Relaxed surfaces of Sn5Se7 (P21/m)

Miller indices refer to the conventional cell with roughly a = 22.8 Å, b = 4.0 Å, c = 7.8 Å, beta = 98.0°. A slab's termination, or an adsorbate's site, needn't be the most stable one. Unless it was free, the lattice is the bulk crystal's, which may come from another functional.

A (001) slab (14 Se and 10 Sn atoms), relaxed in r2SCAN:
24
Lattice="3.9322 0 0 0 22.6606 0 0 0 21.3666" pbc="T T F"
Se 2.949 5.721 7.128
Sn 0.983 7.571 7.653
Se 0.983 12.435 7.801
Sn 2.949 14.285 8.321
Se 2.949 19.094 8.5
Sn 0.983 20.943 9.014
Se 0.983 3.035 9.117
Sn 2.949 4.853 9.657
Se 2.949 9.737 9.761
Se 0.983 6.676 10.242
Sn 0.983 11.553 10.332
Se 0.983 16.406 10.459
Se 2.949 13.368 10.908
Sn 2.949 18.221 11.035
Se 2.949 0.438 11.125
Se 0.983 20.038 11.605
Sn 0.983 2.261 11.709
Se 2.949 4.079 12.249
Sn 2.949 8.832 12.352
Se 0.983 10.681 12.867
Sn 0.983 15.49 13.045
Se 2.949 17.339 13.565
Sn 2.949 22.204 13.714
Se 0.983 1.393 14.239

A (001) slab with CO added as an adsorbate (1 C, 1 O, 28 Se and 20 Sn atoms), relaxed in r2SCAN with the first 24 atoms held:
50
Lattice="7.8643 0 0 0 22.6606 0 0 0 21.3666" pbc="T T F"
Se 2.949 5.721 5.878
Se 6.881 5.721 5.878
Sn 0.983 7.571 6.403
Sn 4.915 7.571 6.403
Se 0.983 12.435 6.551
Se 4.915 12.435 6.551
Sn 2.949 14.285 7.071
Sn 6.881 14.285 7.071
Se 2.949 19.094 7.25
Se 6.881 19.094 7.25
Sn 0.983 20.943 7.764
Sn 4.915 20.943 7.764
Se 0.983 3.035 7.867
Se 4.915 3.035 7.867
Sn 2.949 4.853 8.407
Sn 6.881 4.853 8.407
Se 2.949 9.737 8.511
Se 6.881 9.737 8.511
Se 0.983 6.676 8.992
Se 4.915 6.676 8.992
Sn 0.983 11.553 9.082
Sn 4.915 11.553 9.082
Se 0.983 16.406 9.209
Se 4.915 16.406 9.209
Se 2.949 13.369 9.658
Se 6.881 13.369 9.658
Sn 2.949 18.22 9.784
Sn 6.881 18.219 9.783
Se 2.948 0.434 9.866
Se 6.877 0.437 9.863
Se 0.982 20.036 10.354
Se 4.915 20.035 10.354
Sn 0.981 2.255 10.457
Sn 4.912 2.257 10.458
Se 2.946 4.074 11.001
Se 6.88 4.075 10.999
Sn 2.948 8.831 11.104
Sn 6.879 8.832 11.104
Se 0.982 10.68 11.617
Se 4.914 10.681 11.618
Sn 0.981 15.49 11.796
Sn 4.916 15.49 11.796
Se 2.949 17.338 12.315
Se 6.88 17.34 12.316
Sn 6.875 22.188 12.446
Sn 2.946 22.189 12.452
Se 0.977 1.376 12.978
Se 4.912 1.379 12.982
O 1.492 5.646 16.892
C 0.652 6.244 17.344

A (001) slab (28 Se and 20 Sn atoms), relaxed in HSE06+D4 with the first 24 atoms held:
48
Lattice="7.8643 0 0 0 22.6606 0 0 0 21.3666" pbc="T T F"
Se 2.949 5.721 5.878
Se 6.881 5.721 5.878
Sn 0.983 7.571 6.403
Sn 4.915 7.571 6.403
Se 0.983 12.435 6.551
Se 4.915 12.435 6.551
Sn 2.949 14.285 7.071
Sn 6.881 14.285 7.071
Se 2.949 19.094 7.25
Se 6.881 19.094 7.25
Sn 0.983 20.943 7.764
Sn 4.915 20.943 7.764
Se 0.983 3.035 7.867
Se 4.915 3.035 7.867
Sn 2.949 4.853 8.407
Sn 6.881 4.853 8.407
Se 2.949 9.737 8.511
Se 6.881 9.737 8.511
Se 0.983 6.676 8.992
Se 4.915 6.676 8.992
Sn 0.983 11.553 9.082
Sn 4.915 11.553 9.082
Se 0.983 16.406 9.209
Se 4.915 16.406 9.209
Se 2.949 13.36 9.642
Se 6.881 13.36 9.642
Se 2.949 0.407 9.716
Se 6.881 0.407 9.716
Sn 2.949 18.205 9.747
Sn 6.881 18.205 9.747
Se 0.983 20.013 10.32
Se 4.915 20.013 10.32
Sn 0.983 2.205 10.378
Sn 4.915 2.205 10.378
Se 2.949 4.005 10.946
Se 6.881 4.005 10.946
Sn 2.949 8.794 11.046
Sn 6.881 8.794 11.046
Se 0.983 10.647 11.564
Se 4.915 10.647 11.564
Sn 0.983 15.467 11.746
Sn 4.915 15.467 11.746
Se 2.949 17.323 12.245
Se 6.881 17.323 12.245
Sn 2.949 22.059 12.236
Sn 6.881 22.059 12.236
Se 0.983 1.244 12.818
Se 4.915 1.244 12.818
